Relaxed surfaces of SrMgMnP2O8 (P-1)

Miller indices refer to the conventional cell with roughly a = 5.6 Å, b = 7.0 Å, c = 9.5 Å, alpha = 110.9°, beta = 101.5°, gamma = 97.9°. A slab's termination, or an adsorbate's site, needn't be the most stable one. Unless it was free, the lattice is the bulk crystal's, which may come from another functional.

A (01-1) slab (8 Mg, 8 Mn, 64 O, 16 P and 8 Sr atoms), relaxed in r2SCAN+U with the first 48 atoms held:
104
Lattice="9.4783 0 0 3.1893 10.6273 0 0 0 27.0599" pbc="T T F"
O 0.586 1.065 11.246
O 2.181 6.379 11.246
O 7.502 1.315 11.342
O 9.097 6.629 11.342
O 6.579 4.121 11.544
O 8.173 9.435 11.544
P 5.339 5.07 11.605
P 6.934 10.384 11.605
Mg 5.791 2.302 11.933
Mg 7.386 7.615 11.933
Sr 2.235 3.07 11.982
Sr 3.829 8.384 11.982
O 4.142 1.159 12.095
P 8.859 1.257 12.14
O 5.736 6.472 12.095
P 10.454 6.57 12.14
Mn 8.497 4.507 12.152
Mn 10.092 9.821 12.152
O 4.384 4.321 12.546
O 5.978 9.635 12.546
O 9.001 2.558 12.97
O 10.596 7.871 12.97
O 8.711 0.046 13.116
O 10.306 5.36 13.116
O 6.204 2.15 13.943
O 7.798 7.464 13.943
O 7.508 4.952 14.09
O 9.103 10.266 14.09
O 2.648 3.188 14.514
O 4.242 8.502 14.514
P 6.056 0.94 14.919
Mn 8.012 3.002 14.908
P 7.65 6.253 14.919
Mn 9.607 8.316 14.908
O 1.295 1.037 14.964
O 2.89 6.351 14.964
Sr 4.796 4.439 15.078
Mg 10.718 5.208 15.126
Sr 6.391 9.753 15.078
Mg 12.313 10.522 15.126
P 1.692 2.44 15.455
O 9.931 3.388 15.516
P 3.286 7.754 15.455
O 11.525 8.702 15.516
O 7.413 0.881 15.717
O 9.007 6.195 15.717
O 4.85 1.131 15.814
O 6.445 6.445 15.814
O 3.885 1.311 7.885
O 4.463 3.781 7.87
O 5.48 6.625 7.885
O 6.058 9.094 7.87
O 10.404 4.558 8.256
O 11.999 9.872 8.257
Mn 6.083 4.789 8.572
Mn 7.677 10.103 8.572
O 8.807 2.525 8.653
O 10.401 7.838 8.653
Sr 1.363 0.587 8.784
P 4.173 2.549 8.756
Sr 2.958 5.901 8.784
P 5.767 7.862 8.756
O 8.079 4.947 8.94
O 9.673 10.26 8.941
P 9.295 3.939 9.072
P 10.89 9.252 9.072
Mg 7.256 1.458 9.293
Mg 8.85 6.772 9.293
O 5.494 2.295 9.606
O 7.089 7.608 9.606
O 2.978 2.799 9.669
O 4.572 8.113 9.669
O 4.778 5.168 10.2
O 6.373 10.482 10.2
O 9.683 3.905 10.565
O 11.277 9.218 10.565
O 6.827 3.605 16.495
O 8.422 8.919 16.495
O 2.253 2.341 16.86
O 3.847 7.655 16.86
O 4.054 4.711 17.391
O 5.648 10.024 17.391
O 11.015 5.215 17.454
O 12.61 10.529 17.454
Mg 7.659 0.738 17.767
Mg 9.254 6.051 17.767
P 7.214 3.571 17.988
P 8.809 8.885 17.988
O 8.431 2.563 18.119
O 10.025 7.876 18.12
Sr 4.073 1.609 18.276
P 2.858 4.961 18.304
Sr 5.668 6.923 18.276
P 4.453 10.275 18.304
O 7.703 4.985 18.406
O 9.298 10.299 18.406
Mn 0.948 2.72 18.488
Mn 2.543 8.034 18.488
O 6.105 2.951 18.803
O 7.7 8.266 18.803
O 1.551 0.885 19.175
O 2.568 3.729 19.189
O 3.146 6.199 19.175
O 4.163 9.043 19.19

A (-111) slab (12 Mg, 12 Mn, 96 O, 24 P and 12 Sr atoms), relaxed in r2SCAN+U:
156
Lattice="9.926 0 0 -1.3214 16.1247 0 0 0 27.6331" pbc="T T F"
O 2.819 7.366 8.084
O 2.157 15.428 8.083
O 2.329 1.523 8.205
O 1.667 9.584 8.205
Mg 3.762 2.75 8.494
O 3.275 4.612 8.522
Mg 3.1 10.813 8.493
O 2.613 12.674 8.521
Mn 4.472 6.377 8.747
Mn 3.81 14.441 8.75
P 2.626 0.211 8.95
O 6.25 5.236 9.049
P 1.966 8.273 8.951
O 5.611 2.759 9.063
O 4.95 10.82 9.062
O 5.588 13.298 9.051
O 0.671 7.661 9.519
O 0.01 15.725 9.519
O 0.972 4.498 9.561
O 0.312 12.563 9.562
P 6.389 3.9 9.804
P 2.449 4.545 9.848
Sr 8.92 5.875 9.775
O 5.335 7.889 9.788
P 5.727 11.961 9.804
P 1.789 12.609 9.847
Sr 8.258 13.938 9.778
O 4.677 15.955 9.784
O 7.881 3.572 9.933
O 7.22 11.634 9.93
O 7.851 7.987 10.213
O 7.191 16.052 10.214
O 3.39 0.551 10.283
O 2.728 8.614 10.284
Sr -0.051 2.003 10.408
Sr -0.716 10.066 10.408
O 2.915 3.205 10.497
O 2.254 11.268 10.496
O 2.961 5.73 10.726
O 2.304 13.792 10.725
P 6.46 7.952 10.837
P 5.798 16.016 10.836
Mn 4.981 1.683 10.898
Mn 4.321 9.744 10.897
O 5.703 3.973 11.206
O 5.043 12.032 11.206
O 6.891 1.22 11.58
Mg 1.795 7.325 11.573
O 6.232 9.282 11.579
Mg 1.138 15.388 11.572
O 6.311 6.744 11.796
O 5.648 14.807 11.793
Mg 4.655 5.584 12.023
Mg 3.998 13.641 12.028
O 0.245 6.1 12.077
O -0.41 14.162 12.075
O 0.65 3.609 12.197
O -0.013 11.669 12.197
O 1.567 0.891 12.554
Mn 2.575 2.84 12.621
O 0.905 8.953 12.556
Mn 1.913 10.9 12.617
P 0.115 4.835 12.943
O 3.39 7.286 12.949
P -0.549 12.898 12.94
O 4.402 1.719 12.994
O 3.742 9.782 12.992
O 2.728 15.347 12.951
O 9.12 1.123 13.325
O 8.458 9.185 13.327
O 3.616 4.461 13.355
O 8.589 4.598 13.371
O 2.944 12.522 13.357
O 7.92 12.666 13.354
Sr 7.017 2.649 13.547
Sr 6.355 10.714 13.544
P 4.543 0.412 13.832
P 0.625 0.975 13.801
P 3.884 8.475 13.83
P -0.037 9.036 13.803
Sr 7.417 6.798 14.089
Sr 6.755 14.862 14.086
O 5.974 0.264 14.308
O 5.853 4.845 14.279
O 0.903 4.989 14.276
O 5.314 8.327 14.306
O 5.184 12.913 14.262
O 0.23 13.05 14.278
O 0.104 7.729 14.641
O -0.556 15.792 14.639
O 1.118 2.164 14.682
P 4.396 4.614 14.693
O 0.457 10.226 14.684
P 3.731 12.676 14.69
Mn 1.934 6.611 15.016
Mn 1.271 14.671 15.012
O 3.601 0.495 15.079
O 2.942 8.558 15.077
O 3.859 5.842 15.436
O 3.196 13.902 15.436
O 4.257 3.349 15.558
Mg -0.151 3.87 15.605
O 3.602 11.411 15.557
Mg -0.808 11.927 15.61
O 8.125 2.704 15.84
O 7.462 10.767 15.837
O 8.203 0.167 16.053
Mg 2.709 2.124 16.061
O 7.54 8.229 16.054
Mg 2.051 10.186 16.061
O 8.73 5.479 16.427
O 8.07 13.538 16.427
Mn -0.475 7.767 16.736
Mn -1.134 15.828 16.735
P 7.974 1.495 16.797
P 7.313 9.559 16.796
O 1.543 3.719 16.908
O 0.886 11.782 16.907
O 1.593 6.243 17.137
O 0.932 14.306 17.136
Sr 4.562 7.445 17.225
Sr 3.898 15.508 17.225
O 1.118 8.897 17.349
O 1.778 0.835 17.35
O 6.581 1.459 17.419
O 5.921 9.524 17.421
O 6.553 5.877 17.703
O 5.892 13.939 17.7
O 9.096 1.556 17.849
P 2.058 4.902 17.786
P 8.045 5.55 17.829
O 8.437 9.622 17.845
P 1.398 12.966 17.785
P 7.384 13.611 17.829
Sr 5.514 3.573 17.855
Sr 4.853 11.636 17.858
O 3.837 1.786 18.114
O 3.535 4.949 18.071
O 3.176 9.85 18.114
O 2.874 13.013 18.072
O 8.185 4.213 18.582
O 8.823 6.691 18.571
O 7.522 12.275 18.584
O 8.162 14.752 18.57
P 2.542 1.175 18.683
P 1.881 9.238 18.682
Mn 0.037 3.071 18.883
Mn -0.625 11.134 18.886
O 1.233 4.837 19.113
Mg 0.746 6.698 19.14
O 0.572 12.9 19.111
Mg 0.085 14.761 19.139
O 2.179 7.927 19.428
O 1.518 15.988 19.428
O 1.028 10.145 19.549
O 1.69 2.083 19.55
